Relaxed structures: Immm Na2PtO2(001) on I-42d CuGaSe2(110)

6 cells of Na2PtO2(001) on 2 of CuGaSe2(110), with [210] along [1-10]; the film is strained by +2.7% and −0.4% in the plane and −0.8% along its normal. The learned potential PET-MAD placed the film on the substrate, for up to three pairs of terminations. DFT then relaxed up to 6 Å on each side of the interface, with the rest of the substrate held and the rest of the film rigid, and the same atoms of each slab alone.

The interface (24 Cu, 24 Ga, 48 Na, 48 O, 24 Pt and 48 Se atoms), relaxed in r2SCAN+rVV10:
216
Lattice="4.6083 6.4309 0 -8.9742 6.4309 0 0 0 56" pbc="T T F"
Se -3.401 2.473 7.118
Se -5.584 8.904 7.118
Se -7.938 5.701 7.46
Se -1.146 5.7 7.46
Ga -5.898 6.819 8.038
Ga 0.893 6.819 8.038
Cu -1.494 3.41 8.064
Cu -3.676 9.841 8.064
Cu -6.474 9.459 9.26
Cu 0.317 9.459 9.26
Se 0.098 2.423 9.473
Se -4.485 5.522 9.468
Se 2.306 5.522 9.468
Ga -2.25 6.434 9.457
Ga 4.541 6.435 9.457
Se -2.085 8.853 9.473
Ga -1.067 3.226 11.428
Se -7.863 5.647 11.448
Se -1.071 5.647 11.448
Cu -5.586 6.423 11.413
Cu 1.205 6.423 11.413
Se -5.537 8.832 11.404
Se 1.254 8.832 11.404
Ga -3.25 9.657 11.428
Cu 0 0 13.407
Se 0.021 2.399 13.422
Ga -4.487 3.215 13.407
Ga 2.304 3.215 13.407
Se -4.448 5.639 13.391
Se 2.343 5.639 13.391
Cu -2.183 6.431 13.407
Se -2.161 8.83 13.422
Se -3.356 2.424 15.4
Cu -1.091 3.215 15.385
Se -1.07 5.615 15.369
Ga -5.579 6.431 15.385
Ga 1.213 6.431 15.385
Se -5.539 8.855 15.4
Cu -3.274 9.646 15.385
Se -3.253 12.045 15.369
Se 0.039 2.424 17.347
Se -2.144 8.855 17.347
Ga 0 0 17.362
Cu -4.487 3.215 17.362
Cu 2.304 3.215 17.362
Se -4.466 5.615 17.378
Se 2.326 5.615 17.378
Ga -2.183 6.431 17.362
Ga -1.091 3.215 19.34
Cu -5.579 6.431 19.34
Cu 1.213 6.431 19.34
Se -5.557 8.83 19.325
Se 1.234 8.83 19.325
Ga -3.274 9.646 19.34
Se -7.843 5.639 19.356
Se -1.052 5.639 19.356
Cu 0 0 21.318
Se 0.021 2.399 21.333
Ga -4.487 3.215 21.318
Ga 2.304 3.215 21.318
Se -4.448 5.639 21.303
Se 2.343 5.639 21.303
Cu -2.183 6.431 21.318
Se -2.161 8.83 21.333
Se -3.356 2.424 23.311
Cu -1.091 3.215 23.296
Se -1.07 5.615 23.281
Ga -5.579 6.431 23.296
Ga 1.213 6.431 23.296
Se -5.539 8.855 23.311
Cu -3.274 9.646 23.296
Se -3.253 12.045 23.281
Se 0.038 2.429 25.245
Se -4.424 5.598 25.277
Se 2.37 5.577 25.272
Ga -8.944 6.445 25.267
Ga -2.155 6.463 25.263
Se -2.172 8.881 25.27
Cu -6.657 9.596 25.349
Cu 0.112 9.617 25.346
Ga -1.174 3.14 27.237
Se -7.8 5.629 27.25
Se -1.015 5.587 27.219
Se 1.234 8.624 27.227
Se -5.57 8.638 27.279
Ga -3.371 9.617 27.283
Cu -5.375 6.095 27.441
Cu 1.374 6.123 27.402
Ga -4.88 3.747 28.301
Ga 1.907 3.734 28.397
Cu -0.305 0.348 28.673
Cu -2.535 6.597 28.688
Se -2.156 8.877 29.222
Se -0.035 2.603 29.304
Se 2.41 5.73 29.509
Se -4.427 5.675 29.622
Na -3.938 9.06 31.745
Na -2.53 4.737 31.781
Na 0.516 5.826 31.768
Na -7.031 7.94 31.796
Na -0.959 10.134 31.805
Na 3.534 6.888 31.939
O -1.843 2.602 32.178
O 1.213 3.654 32.184
O -6.345 5.821 32.222
O -3.299 6.903 32.193
O -0.259 7.965 32.175
O -4.719 11.153 32.215
Pt -0.303 3.093 33.431
Pt 2.731 4.162 33.45
Pt -1.76 7.391 33.435
Pt 1.268 8.464 33.435
Pt -4.796 6.323 33.454
Pt -3.218 11.675 33.48
O -1.809 2.533 34.727
O 1.215 3.602 34.73
O -3.259 6.821 34.734
O -0.236 7.894 34.727
O -6.289 5.759 34.759
O -4.733 11.103 34.76
Na -2.541 4.678 35.079
Na 0.491 5.752 35.074
Na 3.523 6.822 35.106
Na -7.027 7.897 35.086
Na -3.997 8.965 35.077
Na -0.965 10.041 35.086
Na -0.298 3.073 36.435
Na 2.728 4.14 36.445
Na -4.775 6.289 36.448
Na -1.748 7.359 36.436
Na 1.279 8.431 36.432
Na -3.206 11.645 36.453
O 0.431 0.93 36.796
O -4.055 4.142 36.795
O -1.024 5.215 36.794
O 2.005 6.288 36.795
O -5.511 8.431 36.796
O -2.479 9.5 36.795
Pt -2.539 4.678 38.084
Pt 0.492 5.749 38.084
Pt 3.524 6.821 38.084
Pt -7.026 7.893 38.084
Pt -3.995 8.965 38.084
Pt -0.963 10.037 38.084
O 0.432 0.924 39.382
O -4.055 4.139 39.382
O -1.023 5.211 39.382
O 2.009 6.283 39.382
O -5.51 8.426 39.382
O -2.478 9.498 39.382
Na -0.295 3.068 39.72
Na 2.736 4.14 39.72
Na -4.783 6.283 39.72
Na -1.751 7.355 39.72
Na 1.281 8.427 39.72
Na -3.206 11.642 39.72
Na -2.54 4.676 41.085
Na 0.492 5.748 41.085
Na 3.524 6.82 41.085
Na -7.027 7.892 41.085
Na -3.995 8.963 41.085
Na -0.963 10.035 41.085
O -1.813 2.533 41.422
O 1.219 3.604 41.422
O -6.3 5.748 41.422
O -3.268 6.82 41.422
O -0.237 7.892 41.422
O -4.724 11.107 41.422
Pt -0.296 3.07 42.721
Pt 2.736 4.142 42.721
Pt -4.783 6.285 42.721
Pt -1.751 7.357 42.721
Pt 1.281 8.429 42.721
Pt -3.206 11.644 42.721
O -1.811 2.531 44.019
O 1.22 3.603 44.019
O -6.299 5.747 44.019
O -3.267 6.819 44.019
O -0.235 7.89 44.019
O -4.722 11.106 44.019
Na -2.539 4.676 44.391
Na 0.493 5.747 44.391
Na 3.524 6.819 44.391
Na -7.026 7.891 44.391
Na -3.994 8.963 44.391
Na -0.963 10.034 44.391
Na -0.297 3.066 45.711
Na 2.734 4.138 45.711
Na -4.784 6.281 45.711
Na -1.753 7.353 45.711
Na 1.279 8.425 45.711
Na -3.208 11.64 45.711
O 0.434 0.924 46.118
O -4.053 4.139 46.118
O -1.021 5.211 46.118
O 2.011 6.283 46.118
O -5.508 8.426 46.118
O -2.476 9.498 46.118
Pt -2.538 4.682 47.418
Pt 0.494 5.753 47.418
Pt 3.525 6.825 47.418
Pt -7.025 7.897 47.418
Pt -3.993 8.969 47.418
Pt -0.962 10.041 47.418
O 0.429 0.942 48.69
O -4.058 4.157 48.69
O -1.026 5.229 48.69
O 2.006 6.301 48.69
O -5.513 8.445 48.69
O -2.481 9.516 48.69
Na -0.304 3.083 48.873
Na 2.728 4.154 48.873
Na -4.791 6.298 48.873
Na -1.759 7.37 48.873
Na 1.273 8.442 48.873
Na -3.215 11.657 48.873

The strained slab of Immm Na2PtO2(001) alone (48 Na, 48 O and 24 Pt atoms), relaxed in r2SCAN+rVV10:
120
Lattice="4.6083 6.4309 0 -8.9742 6.4309 0 0 0 30.24" pbc="T T F"
Na -2.546 4.696 6.673
Na 0.486 5.767 6.673
Na 3.518 6.841 6.672
Na -7.032 7.911 6.673
Na -4.001 8.984 6.672
Na -0.97 10.055 6.673
O -1.815 2.555 6.835
O 1.217 3.626 6.835
O -6.302 5.77 6.835
O -3.27 6.842 6.835
O -0.238 7.913 6.835
O -4.726 11.13 6.834
Pt -0.295 3.078 8.116
Pt 2.737 4.15 8.115
Pt -4.782 6.294 8.116
Pt -1.75 7.365 8.116
Pt 1.282 8.437 8.116
Pt -3.206 11.653 8.115
O -1.806 2.53 9.419
O 1.226 3.601 9.419
O -6.293 5.744 9.419
O -3.262 6.817 9.419
O -0.23 7.888 9.419
O -4.717 11.104 9.419
Na -2.534 4.674 9.818
Na 0.497 5.744 9.818
Na 3.528 6.817 9.818
Na -7.022 7.888 9.818
Na -3.99 8.961 9.817
Na -0.957 10.033 9.818
Na -0.29 3.065 11.131
Na 2.744 4.138 11.131
Na -4.776 6.281 11.131
Na -1.745 7.352 11.132
Na 1.286 8.424 11.131
Na -3.2 11.639 11.131
O 0.437 0.921 11.507
O -4.05 4.136 11.507
O -1.018 5.208 11.507
O 2.014 6.28 11.507
O -5.505 8.424 11.507
O -2.474 9.495 11.507
Pt -2.532 4.667 12.797
Pt 0.499 5.739 12.797
Pt 3.531 6.811 12.797
Pt -7.02 7.883 12.797
Pt -3.988 8.955 12.797
Pt -0.956 10.026 12.797
O 0.439 0.913 14.096
O -4.048 4.129 14.096
O -1.016 5.201 14.096
O 2.015 6.272 14.096
O -5.503 8.416 14.096
O -2.472 9.488 14.096
Na -0.289 3.058 14.434
Na 2.743 4.13 14.434
Na -4.776 6.273 14.434
Na -1.744 7.345 14.434
Na 1.288 8.417 14.434
Na -3.199 11.632 14.434
Na -2.533 4.666 15.799
Na 0.499 5.738 15.799
Na 3.531 6.81 15.799
Na -7.02 7.881 15.799
Na -3.988 8.953 15.799
Na -0.956 10.025 15.799
O -1.806 2.522 16.136
O 1.226 3.594 16.136
O -6.293 5.738 16.136
O -3.261 6.809 16.136
O -0.23 7.881 16.136
O -4.717 11.097 16.136
Pt -0.289 3.06 17.434
Pt 2.743 4.131 17.434
Pt -4.776 6.275 17.434
Pt -1.744 7.347 17.434
Pt 1.287 8.419 17.434
Pt -3.2 11.634 17.434
O -1.805 2.521 18.733
O 1.227 3.593 18.733
O -6.292 5.737 18.733
O -3.26 6.808 18.733
O -0.228 7.88 18.733
O -4.715 11.096 18.733
Na -2.532 4.665 19.105
Na 0.5 5.737 19.105
Na 3.531 6.809 19.105
Na -7.019 7.881 19.105
Na -3.988 8.953 19.105
Na -0.956 10.024 19.105
Na -0.29 3.056 20.425
Na 2.741 4.128 20.425
Na -4.777 6.271 20.425
Na -1.746 7.343 20.425
Na 1.286 8.415 20.425
Na -3.201 11.63 20.425
O 0.441 0.913 20.831
O -4.046 4.129 20.831
O -1.014 5.201 20.831
O 2.018 6.272 20.831
O -5.501 8.416 20.831
O -2.469 9.488 20.831
Pt -2.531 4.671 22.132
Pt 0.5 5.743 22.132
Pt 3.532 6.815 22.132
Pt -7.018 7.887 22.132
Pt -3.987 8.959 22.132
Pt -0.955 10.03 22.132
O 0.436 0.932 23.404
O -4.051 4.147 23.404
O -1.019 5.219 23.404
O 2.013 6.291 23.404
O -5.506 8.434 23.404
O -2.474 9.506 23.404
Na -0.297 3.072 23.586
Na 2.735 4.144 23.586
Na -4.784 6.288 23.586
Na -1.752 7.36 23.586
Na 1.279 8.432 23.586
Na -3.208 11.647 23.586
